Relaxed structures: I4/mmm Ba4Sb2O(001) on Cmcm Ta3N5(110)

2 cells of Ba4Sb2O(001) on 1 of Ta3N5(110), with [010] along [1-10]; the film is strained by +4.2% and −2.2% in the plane and −0.4% along its normal. The learned potential PET-MAD placed the film on the substrate, for up to three pairs of terminations. DFT then relaxed up to 6 Å on each side of the interface, with the rest of the substrate held and the rest of the film rigid, and the same atoms of each slab alone.

The interface (24 Ba, 70 N, 6 O, 12 Sb and 42 Ta atoms), relaxed in r2SCAN+rVV10:
154
Lattice="5.4743 0 0 0 10.272 0 0 0 64" pbc="T T F"
N 0.017 5.902 6.938
N 0.022 9.509 6.94
N 0.725 2.568 7.242
Ta 0.86 7.705 7.474
Ta 1.366 0.642 7.659
Ta 1.364 4.5 7.659
N 2.422 6.398 7.781
N 2.427 9.009 7.777
N 3.302 1.212 8.141
N 3.303 3.927 8.136
Ta 4.069 5.758 8.417
Ta 4.071 9.65 8.419
Ta 4.644 2.568 8.694
N 5.16 7.705 8.966
N 0.367 0.751 9.228
N 0.366 4.384 9.227
N 3.914 5.898 10.532
N 3.913 9.512 10.532
N 4.569 2.568 10.788
Ta 4.955 7.702 10.992
Ta 0.092 0.607 11.22
Ta 0.092 4.526 11.22
N 0.919 6.36 11.572
N 0.922 9.046 11.573
N 1.83 1.224 11.84
N 1.83 3.912 11.84
Ta 2.659 5.753 12.153
Ta 2.659 9.655 12.153
Ta 3.265 2.568 12.383
N 3.649 7.704 12.528
N 4.333 0.757 12.787
N 4.333 4.379 12.787
N 2.53 5.893 14.175
N 2.53 9.515 14.175
N 3.214 2.568 14.434
Ta 3.597 7.704 14.579
Ta 4.203 0.617 14.809
Ta 4.203 4.519 14.809
N 5.033 6.36 15.122
N 5.033 9.048 15.122
N 0.459 1.224 15.463
N 0.459 3.912 15.463
Ta 1.289 5.753 15.777
Ta 1.289 9.655 15.777
Ta 1.895 2.568 16.006
N 2.278 7.704 16.151
N 2.962 0.757 16.41
N 2.962 4.379 16.41
N 1.159 5.893 17.799
N 1.159 9.515 17.799
N 1.843 2.568 18.058
Ta 2.226 7.704 18.203
Ta 2.832 0.617 18.432
Ta 2.832 4.519 18.432
N 3.662 6.36 18.746
N 3.662 9.048 18.746
N 4.563 1.224 19.087
N 4.563 3.912 19.087
Ta 5.392 5.753 19.4
Ta 5.392 9.655 19.4
Ta 0.524 2.568 19.63
N 0.907 7.704 19.775
N 1.591 0.757 20.033
N 1.591 4.379 20.033
N 5.263 5.893 21.422
N 5.263 9.515 21.422
N 0.472 2.568 21.681
Ta 0.856 7.704 21.826
Ta 1.462 0.617 22.055
Ta 1.462 4.519 22.055
N 2.291 6.36 22.369
N 2.291 9.048 22.369
N 3.192 1.224 22.71
N 3.192 3.912 22.71
Ta 4.021 5.753 23.024
Ta 4.021 9.655 23.024
Ta 4.627 2.568 23.253
N 5.011 7.704 23.398
N 0.221 0.757 23.657
N 0.221 4.379 23.657
N 3.892 5.893 25.046
N 3.892 9.515 25.046
N 4.576 2.568 25.304
Ta 4.959 7.704 25.45
Ta 0.091 0.617 25.679
Ta 0.091 4.519 25.679
N 0.92 6.362 26.002
N 0.921 9.046 25.999
N 1.827 1.209 26.292
N 1.826 3.925 26.29
Ta 2.663 5.766 26.662
Ta 2.663 9.641 26.663
Ta 3.229 2.568 26.762
N 3.626 7.703 27.053
N 4.321 0.724 27.282
N 4.319 4.411 27.279
N 3.141 2.568 28.73
N 2.455 5.877 28.719
N 2.451 9.526 28.719
Ta 3.465 7.703 29.143
Ta 4.148 0.568 29.338
Ta 4.145 4.563 29.335
N 4.924 6.378 29.904
N 4.93 9.025 29.889
N 0.35 1.223 30.04
N 0.366 3.913 29.994
Ta 1.94 2.571 30.171
Ta 1.273 5.734 30.386
Ta 1.277 9.672 30.389
N 2.102 7.7 30.634
N 2.908 0.962 30.862
N 2.917 4.161 30.868
Ba 4.423 2.531 32.553
Ba 4.007 7.682 32.584
Sb 1.16 5.304 33.342
Sb 1.173 10.059 33.352
Ba 3.935 5.126 35.813
Ba 3.938 10.225 35.819
Ba 1.254 2.541 35.855
O 4.061 2.54 36.027
Ba 1.216 7.675 35.965
O 3.982 7.675 36.197
Sb 1.243 5.108 38.292
Sb 1.243 10.244 38.292
Ba 3.98 2.54 38.888
Ba 3.98 7.676 38.888
Ba 1.242 5.108 41.782
Ba 1.242 10.244 41.782
Sb 3.98 2.54 42.378
Sb 3.98 7.676 42.378
Ba 1.243 2.54 44.874
O 1.243 5.108 44.874
Ba 3.98 5.108 44.874
Ba 1.243 7.676 44.874
O 1.243 10.244 44.874
Ba 3.98 10.244 44.874
Sb 3.98 2.54 47.37
Sb 3.98 7.676 47.37
Ba 1.242 5.108 47.966
Ba 1.242 10.244 47.966
Ba 3.979 2.54 50.86
Ba 3.979 7.676 50.86
Sb 1.243 5.108 51.456
Sb 1.243 10.244 51.456
Ba 3.99 5.111 54.033
Ba 3.99 10.246 54.033
Ba 1.246 2.539 54.113
Ba 1.246 7.675 54.113
O 3.983 2.542 54.425
O 3.983 7.678 54.425
Sb 1.243 5.107 56.482
Sb 1.243 10.243 56.482
Ba 3.98 2.543 57.036
Ba 3.98 7.679 57.036

The strained slab of I4/mmm Ba4Sb2O(001) alone (24 Ba, 6 O and 12 Sb atoms), relaxed in r2SCAN+rVV10:
42
Lattice="5.4743 0 0 0 10.272 0 0 0 38.4" pbc="T T F"
Ba 3.978 2.522 7.06
Ba 3.979 7.659 7.059
Sb 1.241 5.09 7.576
Sb 1.241 10.226 7.576
O 3.983 2.522 9.662
O 3.982 7.658 9.662
Ba 1.236 2.522 9.958
Ba 3.973 5.091 10.034
Ba 1.238 7.657 9.957
Ba 3.973 10.226 10.035
Sb 1.241 5.088 12.624
Sb 1.241 10.224 12.624
Ba 3.978 2.52 13.22
Ba 3.978 7.656 13.22
Ba 1.241 5.088 16.114
Ba 1.241 10.224 16.114
Sb 3.978 2.52 16.71
Sb 3.978 7.656 16.71
Ba 1.241 2.52 19.206
O 1.241 5.088 19.206
Ba 3.978 5.088 19.206
Ba 1.241 7.656 19.206
O 1.241 10.224 19.206
Ba 3.978 10.224 19.206
Sb 3.979 2.52 21.702
Sb 3.979 7.656 21.702
Ba 1.241 5.088 22.298
Ba 1.241 10.224 22.298
Ba 3.978 2.52 25.192
Ba 3.978 7.656 25.192
Sb 1.241 5.088 25.788
Sb 1.241 10.224 25.788
Ba 1.244 2.519 28.445
Ba 3.988 5.091 28.364
Ba 1.244 7.655 28.445
Ba 3.988 10.227 28.364
O 3.981 2.522 28.756
O 3.981 7.658 28.756
Sb 1.242 5.087 30.814
Sb 1.242 10.223 30.814
Ba 3.978 2.523 31.368
Ba 3.978 7.659 31.368
